Relaxed structures: Si0.40625Ge0.59375/Si0.3125Ge0.6875 on Si(001)

Each layer is strained to the substrate's lattice, and an alloy is one quasirandom cell.

A superlattice of the two layers (Ge63Si33), relaxed in r2SCAN:
96
Lattice="7.682 0 0 0 7.682 0 0 0 33.9681" pbc="T T T"
Si 0.018 0.001 0.728
Si 3.824 0.026 0.681
Ge 0 3.84 0.702
Si 3.84 3.813 0.655
Si 1.934 0.001 2.061
Ge 5.749 0.023 2.093
Ge 1.961 3.84 2.093
Ge 5.72 3.816 2.11
Ge 1.926 1.883 3.497
Si 5.754 1.915 3.519
Ge 1.957 5.799 3.507
Ge 5.726 5.765 3.546
Ge 3.864 1.907 4.93
Ge 7.658 1.911 4.927
Ge 0.014 5.77 4.946
Si 3.827 5.774 4.952
Ge 3.813 3.862 6.347
Ge 7.679 0.003 6.414
Ge 0.028 3.836 6.383
Ge 3.843 7.659 6.378
Si 1.937 0.024 7.787
Si 1.934 3.815 7.79
Ge 5.749 3.871 7.797
Si 5.744 7.655 7.791
Si 1.958 1.916 9.159
Ge 5.727 1.887 9.186
Ge 1.953 5.764 9.161
Si 5.73 5.795 9.19
Ge 0.036 1.887 10.562
Si 3.81 1.913 10.589
Si 3.861 5.77 10.592
Ge 7.66 5.797 10.565
Si 3.847 3.839 11.928
Si 3.817 0.002 11.955
Ge 7.677 3.843 11.97
Si 0.027 7.681 11.995
Si 1.929 7.671 13.341
Ge 5.755 0.026 13.355
Ge 5.726 3.814 13.388
Ge 1.957 3.853 13.355
Ge 1.923 1.891 14.751
Si 5.759 1.908 14.79
Ge 1.946 5.793 14.791
Ge 5.737 5.772 14.811
Ge 3.857 1.907 16.187
Ge 7.665 1.912 16.206
Ge 0.007 5.769 16.246
Si 3.835 5.776 16.212
Si 0.02 0.013 17.644
Si 0.003 3.827 17.614
Ge 3.839 3.862 17.603
Ge 3.816 7.662 17.638
Si 1.896 0.012 19.031
Ge 5.784 0.004 19.04
Ge 1.893 3.831 19.034
Ge 5.79 3.838 19.034
Ge 1.905 5.792 20.439
Ge 1.937 1.891 20.479
Ge 5.743 1.919 20.501
Ge 5.775 5.763 20.479
Ge 0.003 1.892 21.936
Si 3.834 1.917 21.9
Ge 0.011 5.792 21.926
Ge 3.828 5.764 21.892
Ge 3.834 0.027 23.324
Ge 0.009 3.849 23.344
Ge 3.829 3.813 23.32
Si 0.006 7.675 23.348
Ge 1.894 0.003 24.777
Ge 1.92 3.838 24.802
Ge 5.759 3.865 24.776
Ge 5.787 7.658 24.751
Si 1.884 1.916 26.187
Ge 5.802 1.912 26.193
Si 1.936 5.767 26.182
Si 5.746 5.772 26.186
Si 3.837 5.772 27.532
Si 0.032 1.916 27.608
Ge 3.812 1.913 27.554
Ge 0.004 5.765 27.585
Si 0.03 0.022 28.987
Si 0.006 3.818 28.966
Ge 3.839 3.873 28.953
Ge 3.809 7.651 28.976
Si 1.902 -0.001 30.382
Ge 5.781 0.006 30.369
Ge 1.898 3.842 30.386
Ge 5.787 3.835 30.383
Ge 1.947 1.89 31.815
Ge 5.734 1.911 31.843
Ge 1.91 5.792 31.804
Ge 5.773 5.771 31.816
Ge 0.007 1.885 33.26
Si 3.832 1.911 33.26
Ge 0.001 5.797 33.271
Ge 3.841 5.769 33.26
